Relaxed structures from a DFT study of CH3CCHCCH2 adsorbed on Si-terminated NiSi2(111)

They can include metastable forms and reference structures, such as a clean host or a free molecule. Learned potentials proposed many of the starting structures, and made any amorphous part.

A slab (C5H6Ni36Si72), relaxed in rev-vdW-DF2 with the first 54 atoms held:
119
Lattice="11.5344 0 0 -5.7672 9.9891 0 0 0 27.5" pbc="T T F"
Si 0 2.22 6
Si 3.845 2.22 6
Si 7.69 2.22 6
Si -1.922 5.55 6
Si 1.922 5.55 6
Si 5.767 5.55 6
Si -3.845 8.879 6
Si 0 8.879 6
Si 3.845 8.879 6
Ni 1.922 1.11 6.785
Ni 5.767 1.11 6.785
Ni 9.612 1.11 6.785
Ni 0 4.44 6.785
Ni 3.845 4.44 6.785
Ni 7.69 4.44 6.785
Ni -1.922 7.769 6.785
Ni 1.922 7.769 6.785
Ni 5.767 7.769 6.785
Si 0 0 7.57
Si 3.845 0 7.57
Si 7.69 0 7.57
Si -1.922 3.33 7.57
Si 1.922 3.33 7.57
Si 5.767 3.33 7.57
Si -3.845 6.659 7.57
Si 0 6.659 7.57
Si 3.845 6.659 7.57
Si 1.922 1.11 9.139
Si 5.767 1.11 9.139
Si 9.612 1.11 9.139
Si 0 4.44 9.139
Si 3.845 4.44 9.139
Si 7.69 4.44 9.139
Si -1.922 7.769 9.139
Si 1.922 7.769 9.139
Si 5.767 7.769 9.139
Ni 0 0 9.924
Ni 3.845 0 9.924
Ni 7.69 0 9.924
Ni -1.922 3.33 9.924
Ni 1.922 3.33 9.924
Ni 5.767 3.33 9.924
Ni -3.845 6.659 9.924
Ni 0 6.659 9.924
Ni 3.845 6.659 9.924
Si 0 2.22 10.709
Si 3.845 2.22 10.709
Si 7.69 2.22 10.709
Si -1.922 5.55 10.709
Si 1.922 5.55 10.709
Si 5.767 5.55 10.709
Si -3.845 8.879 10.709
Si 0 8.879 10.709
Si 3.845 8.879 10.709
Si -1.89 3.309 12.276
Si 1.958 3.311 12.277
Si 5.792 3.32 12.262
Si -3.804 6.649 12.279
Si 0.035 6.637 12.274
Si 3.874 6.647 12.274
Si -5.731 9.966 12.287
Si -1.884 9.969 12.286
Si 1.937 9.96 12.268
Ni 7.7 2.194 13.026
Ni 3.856 8.866 13.049
Ni 0.037 2.2 13.06
Ni 3.891 2.212 13.064
Ni -1.883 5.528 13.056
Ni 1.963 5.53 13.056
Ni 5.8 5.537 13.054
Ni 0.033 8.841 13.097
Ni -3.795 8.862 13.077
Si 1.969 1.098 13.844
Si 9.632 1.099 13.796
Si 7.723 4.412 13.799
Si 5.795 7.767 13.816
Si 5.799 1.078 13.865
Si 0.046 4.424 13.852
Si 3.886 4.428 13.867
Si -1.889 7.731 13.896
Si 1.966 7.737 13.897
Si 7.716 2.184 15.398
Si -1.842 5.501 15.448
Si 1.972 5.505 15.442
Si 5.835 5.551 15.416
Si 3.886 8.857 15.435
Si 0.061 2.203 15.453
Si 3.931 2.218 15.452
Si 0.073 8.812 15.496
Si -3.75 8.862 15.489
Ni 2.013 1.118 16.135
Ni 9.636 1.11 16.06
Ni 7.751 4.395 16.066
Ni 5.835 7.812 16.08
Ni 5.823 1.05 16.174
Ni 0.068 4.403 16.165
Ni 3.932 4.457 16.183
Ni -1.867 7.701 16.221
Ni 2.035 7.703 16.231
Si 0.053 0.021 16.834
Si -1.891 3.297 16.862
Si 2.006 3.321 16.894
Si 5.845 3.294 16.89
Si 0.078 6.612 16.929
Si 7.696 6.578 16.926
Si -1.878 9.95 16.922
Si 2.007 9.96 16.903
Si 3.997 6.642 17.04
C 5.435 7.349 18.078
C 6.6 6.47 18.532
H 6.36 5.401 18.678
C 5.463 9.792 18.662
C 5.239 8.501 18.985
H 10.411 1.698 19.287
H 7.077 6.854 19.446
C -0.388 0.947 19.624
H 0.581 1.469 19.696
H 4.981 8.239 20.025
H 10.859 0.608 20.631

A slab (C5H6Ni36Si72), relaxed in rev-vdW-DF2 with the first 54 atoms held:
119
Lattice="11.5344 0 0 -5.7672 9.9891 0 0 0 27.5" pbc="T T F"
Si 0 2.22 6
Si 3.845 2.22 6
Si 7.69 2.22 6
Si -1.922 5.55 6
Si 1.922 5.55 6
Si 5.767 5.55 6
Si -3.845 8.879 6
Si 0 8.879 6
Si 3.845 8.879 6
Ni 1.922 1.11 6.785
Ni 5.767 1.11 6.785
Ni 9.612 1.11 6.785
Ni 0 4.44 6.785
Ni 3.845 4.44 6.785
Ni 7.69 4.44 6.785
Ni -1.922 7.769 6.785
Ni 1.922 7.769 6.785
Ni 5.767 7.769 6.785
Si 0 0 7.57
Si 3.845 0 7.57
Si 7.69 0 7.57
Si -1.922 3.33 7.57
Si 1.922 3.33 7.57
Si 5.767 3.33 7.57
Si -3.845 6.659 7.57
Si 0 6.659 7.57
Si 3.845 6.659 7.57
Si 1.922 1.11 9.139
Si 5.767 1.11 9.139
Si 9.612 1.11 9.139
Si 0 4.44 9.139
Si 3.845 4.44 9.139
Si 7.69 4.44 9.139
Si -1.922 7.769 9.139
Si 1.922 7.769 9.139
Si 5.767 7.769 9.139
Ni 0 0 9.924
Ni 3.845 0 9.924
Ni 7.69 0 9.924
Ni -1.922 3.33 9.924
Ni 1.922 3.33 9.924
Ni 5.767 3.33 9.924
Ni -3.845 6.659 9.924
Ni 0 6.659 9.924
Ni 3.845 6.659 9.924
Si 0 2.22 10.709
Si 3.845 2.22 10.709
Si 7.69 2.22 10.709
Si -1.922 5.55 10.709
Si 1.922 5.55 10.709
Si 5.767 5.55 10.709
Si -3.845 8.879 10.709
Si 0 8.879 10.709
Si 3.845 8.879 10.709
Si -1.892 3.312 12.281
Si 1.95 3.313 12.279
Si 5.788 3.302 12.267
Si -3.81 6.639 12.276
Si 0.03 6.64 12.28
Si 3.873 6.634 12.278
Si -5.73 9.976 12.278
Si -1.884 9.982 12.267
Si 1.956 9.969 12.272
Ni 7.71 2.196 13.05
Ni 5.796 5.505 13.045
Ni -3.787 8.875 13.041
Ni 0.035 2.2 13.066
Ni 3.868 2.204 13.081
Ni -1.893 5.531 13.064
Ni 1.956 5.529 13.065
Ni 0.037 8.87 13.056
Ni 3.88 8.859 13.063
Si 5.821 7.74 13.744
Si 9.641 1.097 13.826
Si 1.955 7.748 13.842
Si 1.95 1.089 13.881
Si 5.792 1.094 13.864
Si 0.035 4.419 13.864
Si 3.875 4.424 13.877
Si 7.725 4.409 13.852
Si -1.874 7.752 13.852
Si 7.724 2.181 15.433
Si 5.829 5.491 15.441
Si -3.75 8.851 15.436
Si 0.066 8.864 15.44
Si 0.044 2.187 15.482
Si 3.86 2.206 15.468
Si -1.872 5.519 15.453
Si 1.968 5.523 15.476
Si 3.921 8.836 15.456
Ni 5.896 7.704 15.972
Ni 9.643 1.079 16.105
Ni 1.985 7.75 16.131
Ni 1.94 1.066 16.195
Ni 5.788 1.096 16.174
Ni 0.045 4.411 16.169
Ni 3.886 4.439 16.188
Ni 7.749 4.386 16.161
Ni -1.832 7.742 16.161
Si -1.876 3.276 16.887
Si 1.969 3.301 16.925
Si 5.806 3.322 16.891
Si -3.795 6.636 16.878
Si 0.076 6.639 16.891
Si 3.984 6.726 16.923
Si 5.757 9.84 16.918
Si -1.897 9.958 16.894
Si 1.966 9.964 16.893
C 5.36 9.534 18.745
C 4.255 7.157 18.755
H -0.512 1.626 19.329
H 3.528 5.219 19.32
C 4.766 8.431 19.282
C -0.02 0.689 19.648
H 1.065 0.88 19.606
C 3.905 6.193 19.642
H 4.638 8.479 20.376
H 11.233 0.494 20.695
H 3.997 6.354 20.721
